Relaxed structures: In0.5Al0.0625Ga0.4375As/Al0.3125Ga0.6875As0.4375Sb0.5625 on InP(001)

Each layer is strained to the substrate's lattice, and an alloy is one quasirandom cell.

A superlattice of the two layers (Al10As35Ga24In14Sb13), relaxed in r2SCAN:
96
Lattice="8.3226 0 0 0 8.3226 0 0 0 35.391" pbc="T T T"
Ga 4.165 4.166 0.632
In 0 4.11 0.718
In 4.138 8.316 0.704
In 0.035 0.045 0.768
As 6.114 4.145 2.11
As 6.23 0.016 2.246
As 2.21 4.232 2.154
As 2.105 8.239 2.338
In 2.141 2.128 3.738
Ga 2.129 6.185 3.683
In 6.209 6.2 3.717
In 6.178 2.123 3.756
As 0.118 6.126 5.104
As 0.004 2.191 5.23
As 4.053 6.231 5.224
As 4.152 2.077 5.385
Ga 0.041 4.196 6.616
Ga 4.129 4.197 6.644
In 0.035 8.285 6.62
Ga 4.117 8.274 6.653
As 6.249 4.271 7.928
As 2.083 4.166 8.036
As 6.136 8.213 8.04
As 2.179 0 8.147
In 6.208 2.12 9.443
Ga 2.114 6.207 9.438
Al 6.207 6.202 9.429
Ga 2.12 2.121 9.452
As 8.322 6.231 10.703
As 0.112 2.083 10.834
As 4.158 6.124 10.837
As 4.051 2.197 10.959
In 0.048 4.207 12.349
In 0.046 8.269 12.324
In 4.123 8.283 12.34
Ga 4.104 4.206 12.385
As 6.15 4.173 13.74
As 6.252 8.316 13.822
As 2.162 4.281 13.918
As 2.078 8.196 13.951
In 6.241 2.108 15.326
In 2.079 2.072 15.358
Ga 2.103 6.246 15.426
In 6.222 6.219 15.357
As 0.072 6.244 16.85
As 4.174 2.054 16.9
As 8.309 2.08 16.924
As 4.09 6.254 16.888
Ga 4.136 4.139 18.194
Ga 0.026 4.181 18.22
Ga 4.216 0.011 18.284
Al 8.244 8.308 18.26
As 6.234 0.006 19.712
Sb 6.23 4.176 19.718
Sb 2.079 0.015 19.796
Sb 2.095 4.14 19.808
Ga 6.242 2.008 21.2
Al 6.158 6.356 21.178
Al 2.081 2.07 21.42
Al 2.203 6.246 21.351
As 4.23 2.07 22.674
As 8.253 2.059 22.685
As 4.242 6.258 22.71
Sb 8.281 6.255 22.733
Al 4.275 0.017 24.06
Ga 4.272 4.147 24.062
Ga 8.214 0.115 24.184
Ga 8.203 4.041 24.151
Sb 2.109 0.047 25.568
As 6.203 0.036 25.574
Sb 2.102 4.122 25.584
As 6.208 4.124 25.572
Ga 6.234 6.241 26.888
Ga 6.157 2.079 26.994
Ga 2.068 6.265 27.079
Ga 2.192 2.062 27.195
As 4.234 2.054 28.532
Sb 4.215 6.256 28.542
Sb 8.275 2.056 28.566
Sb 8.251 6.277 28.561
Ga 4.2 4.037 29.947
Ga 4.275 0.113 30.044
Ga 8.292 4.164 30.072
Al 8.176 0.011 30.219
Sb 2.127 4.118 31.526
Sb 2.137 0.041 31.568
As 6.161 0.059 31.647
Sb 6.199 4.136 31.6
Al 6.083 6.343 33.029
Al 2.249 6.226 33.071
Ga 6.21 2.031 33.167
Al 2.093 2.095 33.204
Sb 8.316 6.262 34.403
As 8.32 2.056 34.501
As 4.148 2.151 34.584
As 4.178 6.174 34.564
